Relaxed point defects in FeCo4Ga5 (P4/mmm)

Each is one defect in a periodic cell, named by the atoms that it adds and removes. Nearby atoms may have rearranged, and its site needn't be the most stable one. Unless it was free, the lattice is the bulk crystal's, which may come from another functional.

One Fe vacancy (Co40Fe9Ga50, net moment 2.1 μB), relaxed in r2SCAN:
99
Lattice="8.4232 2.8077 0 2.8077 -8.4232 0 2.8077 2.8077 -15.0936" pbc="T T T"
Ga 7.042 -4.236 -13.521
Ga 9.802 -4.235 -13.521
Ga 4.209 -1.406 -13.46
Ga 7.019 -1.404 -13.461
Ga 9.828 -1.402 -13.46
Ga 12.633 -1.402 -13.46
Ga 4.235 1.427 -13.521
Ga 6.996 1.428 -13.522
Ga 9.828 1.402 -13.46
Ga 9.827 4.211 -13.461
Co 5.637 -5.616 -11.996
Co 5.616 -2.809 -11.97
Co 8.422 -2.83 -11.996
Co 11.23 -2.809 -11.97
Co 5.616 0.022 -11.996
Co 8.421 0 -11.971
Co 11.23 0 -11.963
Co 5.615 2.807 -11.977
Co 8.401 2.808 -11.996
Co 11.231 2.809 -11.97
Ga 4.216 -4.217 -10.513
Ga 7.019 -4.211 -10.513
Ga 9.827 -4.211 -10.513
Ga 4.216 -1.399 -10.513
Ga 7.019 -1.404 -10.52
Ga 9.822 -1.409 -10.513
Ga 4.211 1.403 -10.513
Ga 7.019 1.403 -10.513
Ga 9.822 1.409 -10.513
Ga 9.827 4.211 -10.52
Co 5.616 -5.616 -9.029
Co 5.616 -2.806 -9.02
Co 8.422 -2.809 -9.029
Co 11.233 -2.808 -9.02
Co 2.806 0 -9.019
Co 5.617 0.001 -9.029
Co 8.422 -0.002 -9.02
Co 11.231 -0.001 -9.028
Co 5.615 2.807 -9.018
Co 8.422 2.809 -9.029
Ga 4.211 -4.211 -7.548
Ga 7.02 -4.211 -7.546
Ga 9.827 -4.21 -7.546
Ga 4.211 -1.404 -7.548
Ga 7.019 -1.405 -7.546
Ga 9.827 -1.404 -7.547
Ga 1.403 1.404 -7.547
Ga 4.212 1.404 -7.547
Ga 7.02 1.404 -7.546
Ga 9.827 1.402 -7.548
Co 5.614 -5.616 -6.065
Co 8.425 -5.616 -6.075
Co 2.809 -2.807 -6.064
Co 5.615 -2.809 -6.074
Co 8.424 -2.807 -6.066
Co 11.232 -2.806 -6.074
Co 2.808 0 -6.075
Co 5.615 0 -6.064
Co 8.421 0.001 -6.074
Co 8.425 2.807 -6.065
Ga 4.212 -7.018 -4.58
Ga 4.212 -4.211 -4.573
Ga 7.015 -4.217 -4.58
Ga 9.832 -4.216 -4.581
Ga 4.212 -1.404 -4.581
Ga 7.015 -1.399 -4.58
Ga 9.832 -1.398 -4.581
Ga 4.213 1.405 -4.581
Ga 7.02 1.404 -4.573
Ga 9.827 1.404 -4.581
Co 2.809 -5.616 -3.123
Co 5.615 -5.637 -3.097
Co 8.423 -5.616 -3.124
Co 2.809 -2.785 -3.098
Co 5.615 -2.807 -3.123
Co 8.424 -2.807 -3.131
Co 2.808 0 -3.117
Co 5.594 0.001 -3.097
Co 8.424 0.002 -3.123
Co 8.446 2.807 -3.097
Ga 4.235 -7.043 -1.572
Ga 4.212 -4.211 -1.632
Ga 7.022 -4.21 -1.633
Ga 9.826 -4.21 -1.633
Ga 1.429 -1.381 -1.572
Ga 4.188 -1.38 -1.572
Ga 7.021 -1.406 -1.633
Ga 9.826 -1.405 -1.634
Ga 4.188 1.381 -1.572
Ga 7.02 1.404 -1.633
Fe 2.808 -5.633 0
Fe 5.611 -5.588 0
Fe 8.406 -5.616 0
Fe 11.204 -5.62 0
Fe 2.812 -2.835 0
Fe 5.615 -2.79 0
Fe 8.423 -2.808 0
Fe 5.643 0.005 0
Fe 8.44 0 0

One Co vacancy (Co39Fe10Ga50, net moment 0.6 μB), relaxed in r2SCAN:
99
Lattice="8.4232 2.8077 0 2.8077 -8.4232 0 2.8077 2.8077 -15.0936" pbc="T T T"
Fe 5.613 -5.617 -15.08
Fe 8.421 -2.805 -15.081
Fe 5.617 -0.003 -15.08
Fe 11.231 0.001 -15.073
Fe 8.427 2.808 -15.081
Ga 7.014 -4.209 -13.448
Ga 9.83 -4.208 -13.448
Ga 4.219 -1.401 -13.436
Ga 7.019 -1.405 -13.43
Ga 9.819 -1.408 -13.437
Ga 12.637 -1.413 -13.437
Ga 4.208 1.399 -13.448
Ga 7.024 1.4 -13.447
Ga 9.823 1.411 -13.436
Ga 9.826 4.211 -13.431
Co 11.23 -0.001 -11.956
Co 5.615 2.807 -11.981
Co 5.634 -5.619 -11.932
Co 5.62 -2.82 -11.946
Co 8.42 -2.828 -11.932
Co 11.219 -2.814 -11.946
Co 5.617 0.019 -11.932
Co 8.417 0.009 -11.946
Co 8.403 2.809 -11.932
Co 11.241 2.812 -11.946
Ga 4.203 -4.22 -10.491
Ga 4.219 -1.412 -10.491
Ga 7.019 -1.405 -10.494
Ga 9.819 -1.397 -10.491
Ga 9.834 1.411 -10.491
Ga 9.827 4.211 -10.494
Ga 7.059 -4.257 -10.43
Ga 9.782 -4.252 -10.43
Ga 4.255 1.443 -10.43
Ga 6.979 1.447 -10.43
Co 5.558 -5.624 -9.012
Co 5.625 -2.847 -9.014
Co 8.415 -2.751 -9.012
Co 11.192 -2.818 -9.014
Co 5.623 -0.058 -9.012
Co 2.846 0.01 -9.013
Co 8.413 0.039 -9.014
Co 11.231 0 -9.012
Co 8.48 2.815 -9.012
Ga 7.063 -4.259 -7.608
Ga 9.779 -4.255 -7.608
Ga 4.259 1.447 -7.608
Ga 6.976 1.452 -7.608
Ga 4.204 -4.219 -7.546
Ga 4.219 -1.412 -7.546
Ga 7.019 -1.404 -7.543
Ga 9.819 -1.396 -7.546
Ga 1.404 1.404 -7.543
Ga 9.835 1.412 -7.546
Co 5.633 -5.617 -6.101
Co 2.808 -2.808 -6.079
Co 5.621 -2.819 -6.084
Co 8.421 -2.824 -6.1
Co 11.22 -2.813 -6.084
Co 2.819 0.005 -6.083
Co 5.618 0.017 -6.1
Co 8.419 0.012 -6.084
Co 8.406 2.811 -6.101
Co 8.423 -5.615 -6.047
Ga 4.212 -7.019 -4.612
Ga 4.214 -4.218 -4.607
Ga 7.017 -4.21 -4.599
Ga 9.829 -4.209 -4.599
Ga 4.219 -1.401 -4.607
Ga 7.02 -1.403 -4.612
Ga 9.821 -1.406 -4.607
Ga 4.211 1.402 -4.599
Ga 7.022 1.403 -4.599
Ga 9.825 1.412 -4.607
Co 2.809 -5.614 -3.132
Co 5.613 -5.616 -3.139
Co 8.423 -5.614 -3.123
Co 2.808 -2.807 -3.144
Co 5.615 -2.805 -3.132
Co 8.422 -2.804 -3.14
Co 2.808 0 -3.132
Co 5.618 -0.002 -3.139
Co 8.426 0 -3.132
Co 8.426 2.81 -3.139
Ga 4.212 -7.019 -1.638
Ga 4.212 -4.21 -1.638
Ga 7.019 -4.21 -1.638
Ga 9.827 -4.209 -1.638
Ga 1.405 -1.404 -1.638
Ga 4.211 -1.404 -1.638
Ga 7.021 -1.404 -1.637
Ga 9.828 -1.403 -1.637
Ga 4.212 1.403 -1.638
Ga 7.021 1.405 -1.638
Fe 2.805 -5.614 -0.001
Fe 8.425 -5.613 -0.002
Fe 5.618 -2.81 0
Fe 2.809 0 -0.004
Fe 8.421 -0.001 -0.001

One Ga vacancy (Co40Fe10Ga49, net moment 2.3 μB), relaxed in r2SCAN:
99
Lattice="8.4232 2.8077 0 2.8077 -8.4232 0 2.8077 2.8077 -15.0936" pbc="T T T"
Fe 5.579 -2.753 -15.08
Fe 8.391 -2.826 -15.083
Fe 11.188 -2.817 -15.086
Fe 8.416 -0.01 -15.087
Fe 5.67 2.777 -15.081
Fe 7.025 -4.202 -13.49
Ga 9.794 -4.231 -13.47
Ga 4.21 -1.393 -13.457
Ga 7.001 -1.435 -13.465
Ga 9.846 -1.39 -13.463
Ga 12.712 -1.433 -13.539
Ga 7.022 1.392 -13.458
Ga 9.823 1.398 -13.464
Ga 4.184 1.481 -13.541
Ga 9.842 4.228 -13.532
Co 5.613 -5.621 -12.007
Co 5.601 -2.824 -11.986
Co 8.417 -2.812 -12.011
Co 11.249 -2.813 -12.016
Co 5.611 0.005 -11.97
Co 8.415 -0.008 -11.975
Co 11.231 -0.001 -11.97
Co 5.604 2.801 -11.989
Co 8.431 2.806 -11.972
Co 11.236 2.83 -12.009
Ga 7.014 -4.217 -10.556
Ga 4.207 -4.217 -10.524
Ga 9.829 -4.213 -10.53
Ga 4.209 -1.403 -10.523
Ga 7.009 -1.41 -10.519
Ga 9.83 -1.412 -10.519
Ga 4.211 1.402 -10.52
Ga 7.015 1.406 -10.517
Ga 9.831 1.405 -10.519
Ga 9.827 4.211 -10.517
Co 5.613 -5.618 -9.032
Co 5.614 -2.817 -9.044
Co 8.421 -2.813 -9.037
Co 11.229 -2.811 -9.033
Co 2.808 -0.003 -9.032
Co 5.612 -0.003 -9.024
Co 8.419 -0.004 -9.033
Co 11.226 -0.001 -9.027
Co 5.61 2.811 -9.045
Co 8.423 2.805 -9.027
Ga 4.21 -4.215 -7.556
Ga 7.016 -4.214 -7.559
Ga 9.822 -4.215 -7.558
Ga 4.21 -1.41 -7.555
Ga 7.016 -1.41 -7.556
Ga 9.822 -1.408 -7.556
Ga 4.209 1.403 -7.557
Ga 7.015 1.401 -7.557
Ga 9.824 1.4 -7.554
Ga 9.825 4.209 -7.555
Co 5.614 -5.621 -6.079
Co 8.419 -5.62 -6.075
Co 2.804 -2.815 -6.079
Co 5.613 -2.813 -6.075
Co 8.421 -2.813 -6.078
Co 11.227 -2.813 -6.076
Co 2.803 -0.002 -6.075
Co 5.61 -0.002 -6.08
Co 8.42 -0.004 -6.074
Co 8.418 2.804 -6.08
Ga 4.207 -7.025 -4.584
Ga 4.204 -4.225 -4.587
Ga 7.017 -4.225 -4.585
Ga 9.824 -4.216 -4.587
Ga 4.202 -1.401 -4.588
Ga 7.02 -1.404 -4.59
Ga 9.825 -1.411 -4.58
Ga 4.206 1.4 -4.578
Ga 7.016 1.402 -4.588
Ga 9.823 1.401 -4.589
Co 2.808 -5.65 -3.102
Co 5.603 -5.631 -3.108
Co 8.439 -5.62 -3.104
Co 2.804 -2.812 -3.133
Co 5.61 -2.814 -3.141
Co 8.419 -2.815 -3.128
Co 2.776 0.001 -3.103
Co 5.614 -0.002 -3.128
Co 8.42 0.016 -3.111
Co 8.42 2.807 -3.106
Ga 4.205 -4.219 -1.636
Ga 7.009 -4.216 -1.633
Ga 9.843 -4.239 -1.569
Ga 1.379 -1.386 -1.577
Ga 4.211 -1.412 -1.646
Ga 7.013 -1.413 -1.644
Ga 9.825 -1.407 -1.646
Ga 4.204 1.393 -1.633
Ga 7.042 1.424 -1.575
Ga 4.158 -7.072 -1.491
Fe 2.804 -2.791 -0.017
Fe 8.42 -2.823 -0.013
Fe 5.639 -0.007 -0.018
Fe 8.425 -0.04 0.001
